Relaxed structures from a DFT study of these cases:
- bulk wurtzite GaN; stress-free
- bulk rock-salt ZrN; stress-free
- a shorted capacitor of wurtzite GaN (0001) between Zr-ended ZrN(111) electrodes; 8 cation planes thick, rock-salt ZrN strained to fit the film, abrupt single-domain model

They can include metastable forms, forms that only their symmetry keeps from distorting, and reference structures, such as a clean host or a free molecule. Many lattices were held, and may come from another functional. Learned potentials proposed many of the starting structures, and made any amorphous part.

A periodic stack of film and electrode (8 Ga, 11 N and 4 Zr atoms), relaxed in r2SCAN+rVV10 with its third lattice vector free:
23
Lattice="3.1813 0 0 -1.5906 2.7551 0 1.6023 -0.9225 31.0523" pbc="T T T"
N 3.178 0.001 1.912
Ga 1.586 0.921 2.576
N 1.581 0.923 4.508
Ga 3.17 0.005 5.173
N 3.168 0.008 7.103
Ga 1.577 0.927 7.765
N 1.582 0.925 9.696
Ga 3.173 0.006 10.357
N 3.186 0 12.289
Ga 1.596 0.918 12.95
N 1.603 0.915 14.883
Ga 3.195 -0.004 15.572
Ga 3.204 -0.009 18.038
N 0.023 1.829 19.028
Zr 1.608 0.909 20.572
N 0.028 1.827 21.928
Zr 3.212 -0.01 23.218
N 1.619 0.91 24.57
Zr 0.024 1.828 25.915
N 3.209 -0.011 27.255
Zr 1.629 0.904 28.581
N 3.207 -0.013 30.291
Ga 0.028 1.824 31.037
